Relaxed structures from a DFT study of RuO adsorbed on Ru(0001) precovered with 3.9 CO per nm²

They can include metastable forms and reference structures, such as a clean host or a free molecule. Learned potentials proposed many of the starting structures, and made any amorphous part.

A slab (C4O5Ru65), relaxed in rev-vdW-DF2 with the first 32 atoms held:
74
Lattice="10.8425 0 0 -5.4212 9.3898 0 0 0 22.5" pbc="T T F"
Ru 0 1.565 6
Ru 2.711 1.565 6
Ru 5.421 1.565 6
Ru 8.132 1.565 6
Ru -1.355 3.912 6
Ru 1.355 3.912 6
Ru 4.066 3.912 6
Ru 6.777 3.912 6
Ru -2.711 6.26 6
Ru 0 6.26 6
Ru 2.711 6.26 6
Ru 5.421 6.26 6
Ru -4.066 8.607 6
Ru -1.355 8.607 6
Ru 1.355 8.607 6
Ru 4.066 8.607 6
Ru 1.355 0.783 8.138
Ru 4.066 0.783 8.138
Ru 6.777 0.783 8.138
Ru 9.487 0.783 8.138
Ru 0 3.13 8.138
Ru 2.711 3.13 8.138
Ru 5.421 3.13 8.138
Ru 8.132 3.13 8.138
Ru -1.355 5.477 8.138
Ru 1.355 5.477 8.138
Ru 4.066 5.477 8.138
Ru 6.777 5.477 8.138
Ru -2.711 7.825 8.138
Ru 0 7.825 8.138
Ru 2.711 7.825 8.138
Ru 5.421 7.825 8.138
Ru 1.375 3.913 10.249
Ru 5.438 6.258 10.24
Ru -4.052 8.616 10.244
Ru -1.339 8.608 10.244
Ru 1.346 8.6 10.248
Ru -0.011 1.553 10.284
Ru 2.712 1.563 10.279
Ru 5.416 1.57 10.262
Ru 8.162 1.562 10.261
Ru -1.359 3.906 10.266
Ru 4.072 3.91 10.276
Ru 6.778 3.901 10.28
Ru -2.705 6.25 10.26
Ru -0.003 6.25 10.27
Ru 2.711 6.253 10.264
Ru 4.074 8.606 10.289
Ru 1.396 0.8 12.314
Ru 4.053 0.798 12.317
Ru 2.732 3.106 12.322
Ru 5.422 3.136 12.321
Ru 8.145 3.139 12.327
Ru 6.797 5.449 12.329
Ru -1.349 5.474 12.313
Ru 1.337 5.492 12.326
Ru 5.581 7.724 12.346
Ru 0.024 7.795 12.321
Ru 6.747 0.8 12.415
Ru 0.016 3.143 12.445
Ru 2.549 7.727 12.362
Ru 9.488 0.869 12.452
Ru 4.07 5.471 12.532
Ru -2.7 7.832 12.456
Ru 4.12 8.198 14.077
C 6.535 0.878 14.298
C 0.135 3.279 14.334
C -2.578 7.845 14.344
O 9.603 0.62 14.408
C 4.035 5.264 14.402
O 6.399 0.92 15.447
O 0.202 3.361 15.485
O 4.006 5.061 15.548
O -2.524 7.851 15.5

A slab (C4O5Ru65), relaxed in rev-vdW-DF2 with the first 32 atoms held:
74
Lattice="10.8425 0 0 -5.4212 9.3898 0 0 0 22.5" pbc="T T F"
Ru 0 1.565 6
Ru 2.711 1.565 6
Ru 5.421 1.565 6
Ru 8.132 1.565 6
Ru -1.355 3.912 6
Ru 1.355 3.912 6
Ru 4.066 3.912 6
Ru 6.777 3.912 6
Ru -2.711 6.26 6
Ru 0 6.26 6
Ru 2.711 6.26 6
Ru 5.421 6.26 6
Ru -4.066 8.607 6
Ru -1.355 8.607 6
Ru 1.355 8.607 6
Ru 4.066 8.607 6
Ru 1.355 0.783 8.138
Ru 4.066 0.783 8.138
Ru 6.777 0.783 8.138
Ru 9.487 0.783 8.138
Ru 0 3.13 8.138
Ru 2.711 3.13 8.138
Ru 5.421 3.13 8.138
Ru 8.132 3.13 8.138
Ru -1.355 5.477 8.138
Ru 1.355 5.477 8.138
Ru 4.066 5.477 8.138
Ru 6.777 5.477 8.138
Ru -2.711 7.825 8.138
Ru 0 7.825 8.138
Ru 2.711 7.825 8.138
Ru 5.421 7.825 8.138
Ru 5.441 6.266 10.244
Ru 0.005 1.572 10.256
Ru 2.711 1.566 10.264
Ru 5.413 1.579 10.261
Ru 8.143 1.577 10.259
Ru -1.358 3.911 10.267
Ru 1.381 3.922 10.259
Ru 4.065 3.908 10.262
Ru 6.785 3.906 10.28
Ru -2.704 6.248 10.266
Ru 0.006 6.261 10.268
Ru 2.71 6.253 10.268
Ru -4.062 8.607 10.261
Ru -1.342 8.618 10.254
Ru 1.361 8.587 10.264
Ru 4.077 8.609 10.265
Ru 1.355 0.782 12.31
Ru 4.057 0.817 12.322
Ru 6.718 0.773 12.34
Ru 2.732 3.117 12.32
Ru 5.413 3.107 12.316
Ru -1.413 5.433 12.319
Ru 6.795 5.44 12.324
Ru 5.416 7.841 12.319
Ru 9.569 0.783 12.369
Ru 0.038 3.151 12.432
Ru 1.345 5.543 12.411
Ru 4.092 5.475 12.45
Ru -2.696 7.824 12.43
Ru -0.037 7.803 12.444
Ru 2.85 7.803 12.383
Ru 8.125 3.12 12.455
C 8.049 1.476 13.696
O 0.652 6.777 14.009
C 0.177 3.282 14.318
C 4.108 5.389 14.337
C -2.812 7.828 14.319
Ru 1.606 8.489 14.258
O 8.007 0.922 14.836
O 0.247 3.359 15.47
O 4.099 5.356 15.495
O -2.862 7.831 15.476

A slab (C4O5Ru65), relaxed in rev-vdW-DF2 with the first 32 atoms held:
74
Lattice="10.8425 0 0 -5.4212 9.3898 0 0 0 22.5" pbc="T T F"
Ru 0 1.565 6
Ru 2.711 1.565 6
Ru 5.421 1.565 6
Ru 8.132 1.565 6
Ru -1.355 3.912 6
Ru 1.355 3.912 6
Ru 4.066 3.912 6
Ru 6.777 3.912 6
Ru -2.711 6.26 6
Ru 0 6.26 6
Ru 2.711 6.26 6
Ru 5.421 6.26 6
Ru -4.066 8.607 6
Ru -1.355 8.607 6
Ru 1.355 8.607 6
Ru 4.066 8.607 6
Ru 1.355 0.783 8.138
Ru 4.066 0.783 8.138
Ru 6.777 0.783 8.138
Ru 9.487 0.783 8.138
Ru 0 3.13 8.138
Ru 2.711 3.13 8.138
Ru 5.421 3.13 8.138
Ru 8.132 3.13 8.138
Ru -1.355 5.477 8.138
Ru 1.355 5.477 8.138
Ru 4.066 5.477 8.138
Ru 6.777 5.477 8.138
Ru -2.711 7.825 8.138
Ru 0 7.825 8.138
Ru 2.711 7.825 8.138
Ru 5.421 7.825 8.138
Ru -1.35 3.916 10.246
Ru -4.052 8.62 10.246
Ru -1.346 8.604 10.25
Ru -0.014 1.554 10.275
Ru 2.71 1.564 10.269
Ru 5.433 1.57 10.283
Ru 8.162 1.552 10.27
Ru 1.374 3.912 10.251
Ru 4.07 3.906 10.276
Ru 6.772 3.913 10.26
Ru -2.704 6.244 10.256
Ru -0.005 6.251 10.269
Ru 2.706 6.252 10.256
Ru 5.437 6.255 10.252
Ru 1.351 8.611 10.267
Ru 4.077 8.6 10.293
Ru 1.393 0.801 12.315
Ru 4.079 0.79 12.323
Ru 6.747 0.783 12.317
Ru 2.735 3.102 12.321
Ru 5.403 3.114 12.321
Ru -1.337 5.49 12.317
Ru 1.335 5.49 12.326
Ru 6.779 5.479 12.324
Ru 5.572 7.735 12.35
Ru 0.023 7.821 12.322
Ru 9.489 0.867 12.437
Ru 0.029 3.144 12.431
Ru 8.114 3.143 12.427
Ru 2.544 7.723 12.364
Ru 4.067 5.467 12.534
Ru -2.703 7.828 12.456
Ru 4.084 8.233 14.075
C 0.279 3.244 14.31
C 7.844 3.284 14.3
C -2.591 7.831 14.344
O 9.477 0.656 14.404
C 4.073 5.243 14.4
O 7.702 3.366 15.445
O 0.412 3.301 15.457
O 4.076 5.044 15.547
O -2.542 7.832 15.501

A slab (C4O5Ru65), relaxed in rev-vdW-DF2 with the first 32 atoms held:
74
Lattice="10.8425 0 0 -5.4212 9.3898 0 0 0 22.5" pbc="T T F"
Ru 0 1.565 6
Ru 2.711 1.565 6
Ru 5.421 1.565 6
Ru 8.132 1.565 6
Ru -1.355 3.912 6
Ru 1.355 3.912 6
Ru 4.066 3.912 6
Ru 6.777 3.912 6
Ru -2.711 6.26 6
Ru 0 6.26 6
Ru 2.711 6.26 6
Ru 5.421 6.26 6
Ru -4.066 8.607 6
Ru -1.355 8.607 6
Ru 1.355 8.607 6
Ru 4.066 8.607 6
Ru 1.355 0.783 8.138
Ru 4.066 0.783 8.138
Ru 6.777 0.783 8.138
Ru 9.487 0.783 8.138
Ru 0 3.13 8.138
Ru 2.711 3.13 8.138
Ru 5.421 3.13 8.138
Ru 8.132 3.13 8.138
Ru -1.355 5.477 8.138
Ru 1.355 5.477 8.138
Ru 4.066 5.477 8.138
Ru 6.777 5.477 8.138
Ru -2.711 7.825 8.138
Ru 0 7.825 8.138
Ru 2.711 7.825 8.138
Ru 5.421 7.825 8.138
Ru -4.071 8.61 10.249
Ru 2.723 1.548 10.267
Ru 5.416 1.547 10.271
Ru 0.016 1.57 10.267
Ru 8.125 1.569 10.267
Ru -1.349 3.894 10.25
Ru 1.356 3.924 10.272
Ru 4.072 3.909 10.27
Ru 6.79 3.926 10.271
Ru -2.696 6.262 10.257
Ru 0.001 6.26 10.257
Ru 2.701 6.253 10.271
Ru 5.442 6.258 10.267
Ru -1.35 8.594 10.257
Ru 1.374 8.611 10.25
Ru 4.07 8.591 10.267
Ru 1.36 0.807 12.321
Ru 4.067 0.799 12.339
Ru 6.771 0.812 12.323
Ru 0.028 3.122 12.325
Ru 8.104 3.119 12.323
Ru 1.378 5.463 12.34
Ru 6.762 5.469 12.339
Ru 2.732 7.804 12.325
Ru 5.403 7.809 12.321
Ru 9.49 0.781 12.441
Ru 2.63 3.075 12.373
Ru 5.5 3.085 12.365
Ru -1.354 5.424 12.436
Ru 4.073 5.575 12.372
Ru -2.749 7.848 12.433
Ru 0.048 7.85 12.436
Ru 4.06 3.917 14.158
C 9.477 0.777 14.336
C -1.371 5.158 14.314
C -2.982 8.001 14.309
C 0.284 7.967 14.314
O 9.468 0.773 15.492
O -1.384 5.012 15.461
O 0.416 8.03 15.461
O -3.106 8.085 15.456
O 4.074 3.909 15.845

A slab (C4O5Ru65), relaxed in rev-vdW-DF2 with the first 32 atoms held:
74
Lattice="10.8425 0 0 -5.4212 9.3898 0 0 0 22.5" pbc="T T F"
Ru 0 1.565 6
Ru 2.711 1.565 6
Ru 5.421 1.565 6
Ru 8.132 1.565 6
Ru -1.355 3.912 6
Ru 1.355 3.912 6
Ru 4.066 3.912 6
Ru 6.777 3.912 6
Ru -2.711 6.26 6
Ru 0 6.26 6
Ru 2.711 6.26 6
Ru 5.421 6.26 6
Ru -4.066 8.607 6
Ru -1.355 8.607 6
Ru 1.355 8.607 6
Ru 4.066 8.607 6
Ru 1.355 0.783 8.138
Ru 4.066 0.783 8.138
Ru 6.777 0.783 8.138
Ru 9.487 0.783 8.138
Ru 0 3.13 8.138
Ru 2.711 3.13 8.138
Ru 5.421 3.13 8.138
Ru 8.132 3.13 8.138
Ru -1.355 5.477 8.138
Ru 1.355 5.477 8.138
Ru 4.066 5.477 8.138
Ru 6.777 5.477 8.138
Ru -2.711 7.825 8.138
Ru 0 7.825 8.138
Ru 2.711 7.825 8.138
Ru 5.421 7.825 8.138
Ru 0.007 1.574 10.244
Ru 2.724 1.561 10.246
Ru 1.377 8.614 10.245
Ru 5.422 1.555 10.281
Ru 8.129 1.572 10.274
Ru -1.353 3.907 10.273
Ru 1.359 3.91 10.266
Ru 4.078 3.917 10.283
Ru 6.787 3.914 10.257
Ru -2.686 6.274 10.259
Ru 0.006 6.253 10.267
Ru 2.709 6.259 10.275
Ru 5.427 6.261 10.258
Ru -4.06 8.591 10.25
Ru -1.36 8.606 10.262
Ru 4.079 8.597 10.265
Ru 4.076 0.793 12.326
Ru 6.757 0.805 12.328
Ru 8.122 3.134 12.329
Ru 0.003 3.158 12.333
Ru -1.327 5.449 12.323
Ru 1.36 5.459 12.334
Ru -2.7 7.837 12.321
Ru 2.728 7.803 12.326
Ru 5.403 7.816 12.325
Ru 1.379 0.766 12.446
Ru 9.469 0.789 12.432
Ru 2.623 3.081 12.366
Ru 5.505 3.086 12.382
Ru 4.071 5.585 12.385
Ru 0.01 7.832 12.445
Ru 6.822 5.512 12.451
Ru 4 3.875 14.15
C 1.532 0.645 14.332
C 9.19 0.815 14.308
C 7.064 5.679 14.328
C -0.041 7.818 14.339
O 1.618 0.566 15.482
O 9.027 0.827 15.453
O 7.217 5.792 15.468
O -0.076 7.809 15.495
O 3.979 3.858 15.839
